Relaxed structures from a DFT study of the Al vacancy at the 1/2⟨110⟩ edge dislocation in Al (Fm-3m)

They can include metastable forms and reference structures, such as a clean host or a free molecule. Learned potentials proposed many of the starting structures, and made any amorphous part.

The defect in the dipole's cell (Al743), relaxed in PBEsol with the first 502 atoms held:
743
Lattice="44.2214 0 0 0.0733 27.8419 2.4589 0 0 9.8355" pbc="T T T"
Al 5.705 1.381 0.748
Al 17.616 1.38 0.744
Al 8.663 1.494 0.717
Al 11.652 1.538 0.703
Al 14.649 1.497 0.713
Al 26.454 0.918 0.82
Al 23.516 1.069 0.798
Al 2.763 1.239 0.775
Al 20.571 1.227 0.774
Al 23.913 7.932 0.781
Al 21.132 8.079 0.795
Al 18.395 8.247 0.841
Al 4.997 8.258 0.827
Al 7.69 8.405 0.917
Al 15.707 8.394 0.939
Al 10.361 8.413 1.019
Al 13.035 8.398 1.031
Al 7.086 3.719 1.524
Al 16.238 3.718 1.517
Al 10.112 3.793 1.476
Al 13.195 3.79 1.47
Al 25.085 3.265 1.61
Al 22.164 3.411 1.589
Al 4.118 3.578 1.564
Al 19.221 3.568 1.561
Al 25.406 10.202 1.598
Al 22.637 10.352 1.61
Al 3.505 10.539 1.625
Al 19.889 10.521 1.634
Al 28.343 17.11 1.567
Al 25.61 17.272 1.602
Al 22.864 17.443 1.628
Al 0.529 17.454 1.637
Al 3.306 17.599 1.646
Al 20.097 17.596 1.641
Al 6.101 17.719 1.649
Al 17.312 17.719 1.646
Al 8.904 17.8 1.65
Al 11.71 17.828 1.65
Al 14.514 17.8 1.649
Al 6.241 10.697 1.658
Al 17.155 10.689 1.668
Al 8.977 10.79 1.696
Al 11.7 10.8 1.716
Al 14.421 10.78 1.704
Al 11.655 6.036 2.095
Al 8.524 6.027 2.199
Al 14.783 6.018 2.173
Al 32.456 19.421 2.204
Al 35.13 19.397 2.23
Al 5.454 5.922 2.335
Al 17.883 5.912 2.322
Al 29.784 19.413 2.287
Al 37.802 19.424 2.337
Al 23.745 5.62 2.411
Al 20.845 5.761 2.386
Al 24.095 12.63 2.425
Al 21.346 12.799 2.448
Al 27.1 19.546 2.389
Al 40.5 19.578 2.42
Al 24.37 19.717 2.442
Al 1.468 26.739 2.443
Al 22.008 26.727 2.445
Al 4.394 26.88 2.424
Al 19.069 26.879 2.423
Al 7.321 27.003 2.404
Al 16.133 27.007 2.401
Al 4.802 12.976 2.467
Al 18.598 12.964 2.473
Al 7.563 13.094 2.491
Al 10.326 13.146 2.512
Al 13.083 13.143 2.515
Al 15.841 13.085 2.497
Al 43.249 19.729 2.456
Al 1.818 19.867 2.466
Al 21.592 19.866 2.459
Al 4.633 19.992 2.464
Al 18.784 19.995 2.46
Al 7.463 20.091 2.46
Al 10.297 20.148 2.455
Al 13.13 20.15 2.454
Al 15.961 20.096 2.456
Al 27.911 26.417 2.5
Al 24.955 26.569 2.469
Al 22.045 1.147 3.245
Al 4.233 1.311 3.221
Al 19.095 1.305 3.219
Al 7.181 1.444 3.191
Al 16.135 1.446 3.186
Al 10.153 1.526 3.166
Al 13.155 1.528 3.164
Al 22.517 8.003 3.244
Al 25.527 14.91 3.235
Al 24.986 0.992 3.268
Al 19.757 8.16 3.271
Al 6.349 8.34 3.325
Al 17.047 8.333 3.343
Al 22.78 15.08 3.26
Al 20.027 15.244 3.281
Al 3.373 15.255 3.282
Al 6.145 15.385 3.292
Al 17.263 15.379 3.293
Al 8.927 15.467 3.3
Al 11.709 15.494 3.305
Al 14.488 15.464 3.302
Al 26.151 21.96 3.344
Al 41.551 21.98 3.324
Al 0.233 22.114 3.297
Al 23.22 22.108 3.301
Al 3.112 22.243 3.283
Al 20.329 22.245 3.282
Al 5.983 22.359 3.272
Al 8.851 22.444 3.263
Al 14.583 22.448 3.261
Al 17.453 22.364 3.269
Al 11.717 22.477 3.258
Al 9.027 8.428 3.433
Al 38.572 21.845 3.403
Al 11.697 8.394 3.499
Al 14.37 8.41 3.452
Al 29.195 21.825 3.464
Al 32.335 21.783 3.596
Al 35.453 21.777 3.557
Al 11.652 3.796 3.923
Al 20.697 3.488 4.035
Al 17.735 3.647 4
Al 5.596 3.651 4.005
Al 8.59 3.769 3.958
Al 14.726 3.768 3.95
Al 29.711 17.058 4.007
Al 26.977 17.185 4.044
Al 23.627 3.337 4.059
Al 24.019 10.274 4.062
Al 21.261 10.434 4.079
Al 4.874 10.62 4.099
Al 18.521 10.609 4.109
Al 15.787 10.747 4.146
Al 7.609 10.757 4.136
Al 24.239 17.359 4.075
Al 43.371 17.377 4.088
Al 1.915 17.529 4.102
Al 21.483 17.522 4.095
Al 4.702 17.663 4.107
Al 18.706 17.662 4.103
Al 7.502 17.765 4.108
Al 10.307 17.821 4.109
Al 13.113 17.821 4.108
Al 15.914 17.766 4.107
Al 39.931 24.183 4.148
Al 24.828 24.307 4.126
Al 42.873 24.327 4.119
Al 1.567 24.467 4.101
Al 21.895 24.46 4.102
Al 4.472 24.598 4.084
Al 18.979 24.6 4.082
Al 7.372 24.71 4.068
Al 16.072 24.715 4.065
Al 10.271 24.779 4.057
Al 13.17 24.782 4.056
Al 10.341 10.801 4.169
Al 13.059 10.794 4.173
Al 30.812 24.04 4.214
Al 33.891 24.019 4.233
Al 27.795 24.149 4.164
Al 36.945 24.056 4.194
Al 10.096 6.039 4.586
Al 13.213 6.032 4.57
Al 6.968 5.985 4.738
Al 16.353 5.978 4.715
Al 31.12 19.407 4.694
Al 33.794 19.418 4.661
Al 36.464 19.389 4.739
Al 19.376 5.836 4.822
Al 3.973 5.853 4.828
Al 28.445 19.463 4.802
Al 39.144 19.496 4.844
Al 11.724 27.094 4.846
Al 25.187 5.554 4.878
Al 22.299 5.689 4.859
Al 25.473 12.552 4.875
Al 22.72 12.714 4.894
Al 3.424 12.899 4.914
Al 19.973 12.884 4.919
Al 6.181 13.042 4.938
Al 17.221 13.032 4.944
Al 25.742 19.634 4.881
Al 41.868 19.656 4.902
Al 0.419 19.799 4.922
Al 22.986 19.793 4.912
Al 3.223 19.931 4.925
Al 20.191 19.933 4.919
Al 6.047 20.046 4.921
Al 17.374 20.05 4.917
Al 8.88 20.126 4.916
Al 14.546 20.129 4.914
Al 11.713 20.156 4.913
Al 26.432 26.49 4.943
Al 23.481 26.648 4.915
Al 44.226 26.667 4.911
Al 2.931 26.811 4.892
Al 20.538 26.804 4.893
Al 5.857 26.946 4.872
Al 17.601 26.947 4.871
Al 8.787 27.05 4.854
Al 14.664 27.054 4.852
Al 8.945 13.128 4.961
Al 14.462 13.121 4.967
Al 11.705 13.151 4.976
Al 29.393 26.355 4.975
Al 8.663 1.494 5.635
Al 11.652 1.538 5.621
Al 14.649 1.497 5.631
Al 26.454 0.919 5.738
Al 23.516 1.069 5.716
Al 2.763 1.239 5.692
Al 20.571 1.227 5.692
Al 5.705 1.381 5.666
Al 17.616 1.38 5.662
Al 23.913 7.932 5.698
Al 21.132 8.079 5.712
Al 4.997 8.258 5.745
Al 26.903 14.833 5.681
Al 24.154 14.994 5.707
Al 1.99 15.178 5.734
Al 21.405 15.164 5.73
Al 4.758 15.325 5.746
Al 18.647 15.317 5.747
Al 1.674 22.179 5.749
Al 21.772 22.178 5.749
Al 4.548 22.304 5.736
Al 18.89 22.308 5.734
Al 7.418 22.407 5.726
Al 16.018 22.412 5.723
Al 10.284 22.468 5.719
Al 13.15 22.47 5.718
Al 18.395 8.247 5.759
Al 7.69 8.405 5.835
Al 7.536 15.433 5.756
Al 15.876 15.428 5.757
Al 10.318 15.488 5.762
Al 13.099 15.486 5.763
Al 27.652 21.885 5.85
Al 40.076 21.911 5.812
Al 24.678 22.036 5.776
Al 43.008 22.048 5.767
Al 10.361 8.413 5.937
Al 13.035 8.397 5.948
Al 15.707 8.394 5.856
Al 37.025 21.797 5.938
Al 30.769 21.792 6.005
Al 33.892 21.778 6.059
Al 7.086 3.719 6.442
Al 16.238 3.718 6.435
Al 10.112 3.792 6.393
Al 13.195 3.789 6.388
Al 25.085 3.265 6.528
Al 22.164 3.411 6.507
Al 4.118 3.578 6.481
Al 19.221 3.568 6.479
Al 25.406 10.202 6.516
Al 22.637 10.352 6.528
Al 3.505 10.539 6.543
Al 28.343 17.11 6.485
Al 25.61 17.272 6.52
Al 22.864 17.443 6.545
Al 20.435 24.532 6.55
Al 5.922 24.658 6.534
Al 17.525 24.662 6.532
Al 8.822 24.752 6.52
Al 11.72 24.79 6.514
Al 14.621 24.756 6.518
Al 19.889 10.521 6.552
Al 6.241 10.697 6.576
Al 17.155 10.689 6.586
Al 8.977 10.79 6.614
Al 11.7 10.8 6.634
Al 14.421 10.78 6.622
Al 0.529 17.454 6.555
Al 3.306 17.599 6.564
Al 20.097 17.596 6.559
Al 6.101 17.719 6.567
Al 17.312 17.719 6.564
Al 8.904 17.8 6.567
Al 11.71 17.828 6.567
Al 14.514 17.8 6.566
Al 29.296 24.082 6.648
Al 38.444 24.113 6.628
Al 26.307 24.227 6.601
Al 41.407 24.255 6.591
Al 0.112 24.398 6.568
Al 23.359 24.385 6.572
Al 3.02 24.534 6.551
Al 32.348 24.023 6.691
Al 35.428 24.026 6.677
Al 11.655 6.036 7.013
Al 8.525 6.027 7.116
Al 14.782 6.018 7.09
Al 32.456 19.421 7.122
Al 35.13 19.397 7.148
Al 17.883 5.912 7.24
Al 29.784 19.413 7.205
Al 23.745 5.62 7.328
Al 20.845 5.761 7.304
Al 5.454 5.922 7.253
Al 24.095 12.63 7.343
Al 37.801 19.424 7.254
Al 27.1 19.546 7.307
Al 40.499 19.578 7.338
Al 4.394 26.88 7.342
Al 19.069 26.879 7.341
Al 7.321 27.003 7.321
Al 16.133 27.007 7.319
Al 10.255 27.081 7.307
Al 13.195 27.084 7.307
Al 21.346 12.799 7.365
Al 4.802 12.976 7.385
Al 18.598 12.964 7.391
Al 7.563 13.094 7.408
Al 10.326 13.146 7.43
Al 13.083 13.143 7.433
Al 15.841 13.085 7.415
Al 24.37 19.717 7.36
Al 43.249 19.729 7.374
Al 1.818 19.867 7.383
Al 21.592 19.866 7.376
Al 4.633 19.992 7.382
Al 18.784 19.995 7.377
Al 7.463 20.091 7.377
Al 10.297 20.148 7.373
Al 13.13 20.15 7.372
Al 15.961 20.096 7.374
Al 27.911 26.417 7.418
Al 24.955 26.569 7.387
Al 1.468 26.739 7.361
Al 22.008 26.727 7.363
Al 4.233 1.311 8.139
Al 19.095 1.305 8.136
Al 7.181 1.444 8.108
Al 16.135 1.446 8.104
Al 10.153 1.526 8.083
Al 13.154 1.528 8.081
Al 24.986 0.992 8.185
Al 22.045 1.147 8.163
Al 22.518 8.003 8.161
Al 19.757 8.159 8.188
Al 6.349 8.34 8.242
Al 25.527 14.91 8.153
Al 22.78 15.08 8.178
Al 20.027 15.244 8.198
Al 3.373 15.255 8.199
Al 6.145 15.385 8.21
Al 17.263 15.379 8.211
Al 8.927 15.467 8.218
Al 11.709 15.494 8.223
Al 14.488 15.464 8.22
Al 41.551 21.98 8.242
Al 0.233 22.114 8.215
Al 23.22 22.108 8.219
Al 3.112 22.243 8.201
Al 20.329 22.245 8.2
Al 5.983 22.359 8.19
Al 8.851 22.444 8.18
Al 14.583 22.448 8.178
Al 17.453 22.364 8.187
Al 11.717 22.477 8.176
Al 17.047 8.334 8.26
Al 38.571 21.845 8.321
Al 26.151 21.96 8.262
Al 9.026 8.428 8.35
Al 11.697 8.394 8.416
Al 14.37 8.41 8.369
Al 29.195 21.825 8.382
Al 32.335 21.783 8.514
Al 35.454 21.777 8.475
Al 11.652 3.796 8.841
Al 17.735 3.647 8.917
Al 5.597 3.651 8.922
Al 8.59 3.769 8.875
Al 14.726 3.768 8.867
Al 29.711 17.058 8.924
Al 23.627 3.337 8.976
Al 20.697 3.488 8.953
Al 24.019 10.274 8.979
Al 21.261 10.434 8.996
Al 4.874 10.62 9.017
Al 18.522 10.609 9.026
Al 26.977 17.185 8.961
Al 24.239 17.359 8.993
Al 43.371 17.377 9.005
Al 1.915 17.529 9.019
Al 21.483 17.522 9.012
Al 4.702 17.663 9.024
Al 18.706 17.662 9.021
Al 7.502 17.765 9.025
Al 10.307 17.821 9.026
Al 13.113 17.821 9.025
Al 15.914 17.766 9.024
Al 24.828 24.307 9.044
Al 42.874 24.327 9.037
Al 1.567 24.467 9.018
Al 21.895 24.46 9.019
Al 4.472 24.598 9.001
Al 18.979 24.6 8.999
Al 7.372 24.71 8.985
Al 16.072 24.715 8.983
Al 10.271 24.779 8.975
Al 13.17 24.782 8.974
Al 15.787 10.747 9.063
Al 7.609 10.757 9.053
Al 10.341 10.801 9.086
Al 13.059 10.794 9.09
Al 30.812 24.04 9.132
Al 27.795 24.149 9.081
Al 36.945 24.057 9.111
Al 39.931 24.182 9.066
Al 33.891 24.019 9.151
Al 10.095 6.039 9.503
Al 13.213 6.032 9.488
Al 16.352 5.978 9.631
Al 31.12 19.407 9.612
Al 33.794 19.418 9.578
Al 19.376 5.836 9.739
Al 3.973 5.853 9.745
Al 6.968 5.985 9.654
Al 36.464 19.389 9.656
Al 28.445 19.463 9.719
Al 25.187 5.554 9.795
Al 22.299 5.689 9.777
Al 25.473 12.552 9.792
Al 22.72 12.714 9.812
Al 3.424 12.899 9.832
Al 19.973 12.884 9.837
Al 39.145 19.496 9.761
Al 25.742 19.634 9.798
Al 41.868 19.656 9.819
Al 0.419 19.799 9.839
Al 22.986 19.793 9.829
Al 3.223 19.932 9.842
Al 20.191 19.933 9.836
Al 6.047 20.046 9.838
Al 17.374 20.05 9.834
Al 8.88 20.126 9.833
Al 14.546 20.129 9.831
Al 11.713 20.156 9.83
Al 23.481 26.648 9.833
Al 44.226 26.667 9.828
Al 2.931 26.811 9.81
Al 20.538 26.804 9.81
Al 5.857 26.946 9.79
Al 17.601 26.948 9.788
Al 8.787 27.05 9.771
Al 11.724 27.094 9.764
Al 14.664 27.054 9.77
Al 6.181 13.042 9.855
Al 17.221 13.032 9.861
Al 8.945 13.128 9.878
Al 14.462 13.122 9.884
Al 11.705 13.151 9.893
Al 29.393 26.355 9.893
Al 26.432 26.49 9.86
Al 26.903 14.833 10.599
Al 24.154 14.994 10.624
Al 21.405 15.164 10.648
Al 7.418 22.407 10.643
Al 16.018 22.412 10.64
Al 10.284 22.468 10.636
Al 13.15 22.47 10.635
Al 1.99 15.178 10.651
Al 4.758 15.325 10.664
Al 18.647 15.317 10.664
Al 7.536 15.433 10.673
Al 15.876 15.428 10.674
Al 10.318 15.488 10.68
Al 13.099 15.486 10.681
Al 40.076 21.911 10.729
Al 24.677 22.036 10.693
Al 43.008 22.048 10.684
Al 1.674 22.179 10.666
Al 21.772 22.178 10.667
Al 4.548 22.304 10.654
Al 18.89 22.308 10.651
Al 27.652 21.885 10.767
Al 30.769 21.792 10.922
Al 37.025 21.797 10.855
Al 33.892 21.778 10.976
Al 17.525 24.662 11.449
Al 8.822 24.751 11.437
Al 11.72 24.79 11.431
Al 14.621 24.756 11.435
Al 38.444 24.113 11.545
Al 26.307 24.227 11.519
Al 41.407 24.255 11.508
Al 0.112 24.398 11.485
Al 23.359 24.385 11.489
Al 3.02 24.534 11.468
Al 20.435 24.532 11.468
Al 5.922 24.658 11.452
Al 32.348 24.023 11.608
Al 35.428 24.026 11.594
Al 29.296 24.082 11.565
Al 10.255 27.081 12.225
Al 13.195 27.084 12.224
Al 35.268 0.747 0.849
Al 29.39 0.796 0.841
Al 38.201 0.832 0.834
Al 41.123 0.959 0.815
Al 44.054 1.095 0.795
Al 29.555 7.71 0.787
Al 32.389 7.665 0.785
Al 35.242 7.672 0.828
Al 38.027 7.735 0.813
Al 26.726 7.806 0.781
Al 40.869 7.841 0.771
Al 43.684 7.965 0.777
Al 2.252 8.105 0.786
Al 32.332 0.733 0.853
Al 31.077 17.029 1.533
Al 33.796 17.012 1.526
Al 36.522 17.03 1.549
Al 33.809 3.046 1.647
Al 27.996 3.14 1.628
Al 30.902 3.054 1.639
Al 36.697 3.079 1.633
Al 39.582 3.194 1.626
Al 42.494 3.3 1.603
Al 1.185 3.437 1.588
Al 30.995 10.008 1.592
Al 33.8 9.984 1.592
Al 36.604 9.986 1.617
Al 28.195 10.083 1.595
Al 39.405 10.109 1.592
Al 42.197 10.234 1.594
Al 0.751 10.38 1.605
Al 39.257 17.134 1.587
Al 41.996 17.296 1.618
Al 32.367 5.344 2.44
Al 29.502 5.396 2.437
Al 26.626 5.493 2.426
Al 38.064 5.469 2.446
Al 40.963 5.529 2.419
Al 43.837 5.655 2.408
Al 2.511 5.784 2.388
Al 32.406 12.324 2.395
Al 35.187 12.326 2.398
Al 29.627 12.376 2.4
Al 37.969 12.391 2.405
Al 26.856 12.482 2.41
Al 40.746 12.507 2.413
Al 43.511 12.657 2.426
Al 2.047 12.819 2.444
Al 35.252 5.391 2.45
Al 30.882 26.311 2.529
Al 33.879 26.278 2.536
Al 36.864 26.335 2.519
Al 39.82 26.452 2.488
Al 42.758 26.597 2.462
Al 1.296 1.167 3.244
Al 30.988 7.679 3.245
Al 33.846 7.657 3.246
Al 28.142 7.752 3.241
Al 39.417 7.784 3.236
Al 25.318 7.866 3.239
Al 42.263 7.9 3.232
Al 0.859 8.034 3.237
Al 31.04 14.685 3.189
Al 33.798 14.658 3.185
Al 36.557 14.695 3.2
Al 28.281 14.767 3.211
Al 39.32 14.784 3.225
Al 42.077 14.935 3.247
Al 33.801 0.729 3.308
Al 30.86 0.753 3.306
Al 36.736 0.776 3.3
Al 27.923 0.852 3.29
Al 39.663 0.892 3.28
Al 42.59 1.024 3.262
Al 3.63 8.179 3.26
Al 0.611 15.098 3.266
Al 2.648 3.506 4.035
Al 32.4 9.989 4.049
Al 35.227 9.955 4.036
Al 37.989 10.023 4.035
Al 32.438 17.017 3.984
Al 35.156 17.014 3.994
Al 37.89 17.07 4.028
Al 32.349 3.032 4.101
Al 35.247 3.047 4.098
Al 29.448 3.09 4.094
Al 38.145 3.125 4.086
Al 26.542 3.2 4.078
Al 41.047 3.235 4.07
Al 43.951 3.367 4.055
Al 29.597 10.037 4.05
Al 26.8 10.137 4.054
Al 40.802 10.168 4.051
Al 43.585 10.302 4.056
Al 2.129 10.458 4.072
Al 40.625 17.215 4.063
Al 33.806 12.302 4.85
Al 33.799 5.342 4.897
Al 28.063 5.439 4.889
Al 30.933 5.361 4.898
Al 36.661 5.42 4.868
Al 39.53 5.474 4.882
Al 42.401 5.589 4.872
Al 1.062 5.719 4.857
Al 31.021 12.342 4.856
Al 28.242 12.421 4.863
Al 36.579 12.35 4.86
Al 39.352 12.43 4.863
Al 42.126 12.578 4.878
Al 0.668 12.737 4.894
Al 41.291 26.523 4.933
Al 32.377 26.284 4.994
Al 35.378 26.296 4.987
Al 38.345 26.387 4.96
Al 32.421 14.664 5.641
Al 35.176 14.666 5.647
Al 38.199 0.831 5.75
Al 41.128 0.953 5.73
Al 44.053 1.095 5.713
Al 29.555 7.71 5.7
Al 32.388 7.661 5.707
Al 35.238 7.674 5.667
Al 38.023 7.736 5.651
Al 26.726 7.805 5.699
Al 40.869 7.837 5.693
Al 43.684 7.966 5.689
Al 2.252 8.104 5.704
Al 29.661 14.719 5.658
Al 37.94 14.728 5.669
Al 40.699 14.854 5.693
Al 43.454 15.017 5.716
Al 32.328 0.728 5.769
Al 35.271 0.745 5.765
Al 29.391 0.796 5.759
Al 33.796 17.014 6.443
Al 27.995 3.14 6.546
Al 36.696 3.09 6.54
Al 39.598 3.174 6.537
Al 42.497 3.3 6.523
Al 1.186 3.436 6.505
Al 30.993 10.009 6.511
Al 33.802 9.984 6.511
Al 36.604 10.022 6.503
Al 28.195 10.082 6.511
Al 39.403 10.106 6.51
Al 42.199 10.234 6.513
Al 0.751 10.38 6.521
Al 31.077 17.028 6.451
Al 36.521 17.029 6.466
Al 39.257 17.135 6.504
Al 41.995 17.295 6.536
Al 33.797 3.028 6.56
Al 30.9 3.053 6.558
Al 38.097 5.424 7.342
Al 26.627 5.493 7.344
Al 40.965 5.53 7.339
Al 43.841 5.653 7.324
Al 2.511 5.785 7.305
Al 32.408 12.323 7.311
Al 35.189 12.33 7.319
Al 29.628 12.376 7.318
Al 37.967 12.392 7.325
Al 26.856 12.481 7.327
Al 40.744 12.506 7.328
Al 43.511 12.657 7.344
Al 32.367 5.345 7.36
Al 29.498 5.394 7.353
Al 35.229 5.355 7.351
Al 2.047 12.819 7.362
Al 30.879 26.309 7.446
Al 36.865 26.334 7.437
Al 39.82 26.453 7.405
Al 42.76 26.595 7.379
Al 33.88 26.28 7.454
Al 39.445 7.783 8.15
Al 42.277 7.9 8.15
Al 31.04 14.686 8.107
Al 33.797 14.663 8.101
Al 36.557 14.691 8.12
Al 28.28 14.768 8.129
Al 39.32 14.787 8.141
Al 33.8 0.725 8.228
Al 30.859 0.753 8.224
Al 36.736 0.78 8.215
Al 27.922 0.852 8.208
Al 39.664 0.888 8.2
Al 42.59 1.024 8.181
Al 1.297 1.166 8.161
Al 30.973 7.68 8.163
Al 33.817 7.661 8.165
Al 36.632 7.698 8.158
Al 28.139 7.753 8.159
Al 25.318 7.866 8.156
Al 0.862 8.034 8.155
Al 3.63 8.178 8.178
Al 42.078 14.935 8.164
Al 0.611 15.098 8.184
Al 32.438 17.019 8.902
Al 35.156 17.014 8.91
Al 37.89 17.071 8.944
Al 32.351 3.033 9.023
Al 35.25 3.045 9.012
Al 29.448 3.09 9.012
Al 38.144 3.122 9
Al 26.542 3.199 8.997
Al 41.044 3.236 8.992
Al 43.951 3.367 8.972
Al 2.648 3.507 8.953
Al 29.593 10.039 8.97
Al 32.396 9.989 8.967
Al 35.201 9.998 8.971
Al 26.799 10.138 8.972
Al 38.006 10.06 8.971
Al 40.803 10.167 8.967
Al 43.587 10.304 8.975
Al 2.13 10.458 8.99
Al 40.625 17.215 8.981
Al 33.802 5.345 9.815
Al 28.064 5.439 9.809
Al 30.931 5.361 9.814
Al 36.664 5.384 9.815
Al 39.527 5.476 9.8
Al 42.404 5.589 9.788
Al 1.061 5.719 9.776
Al 31.017 12.342 9.773
Al 33.795 12.321 9.772
Al 36.579 12.342 9.788
Al 28.24 12.422 9.781
Al 39.359 12.445 9.785
Al 42.129 12.578 9.795
Al 0.669 12.737 9.811
Al 32.376 26.283 9.912
Al 35.377 26.297 9.907
Al 38.345 26.387 9.88
Al 41.292 26.522 9.85
Al 29.66 14.718 10.575
Al 32.418 14.667 10.56
Al 35.177 14.668 10.567
Al 37.938 14.73 10.589
Al 40.7 14.857 10.612
Al 43.454 15.017 10.634
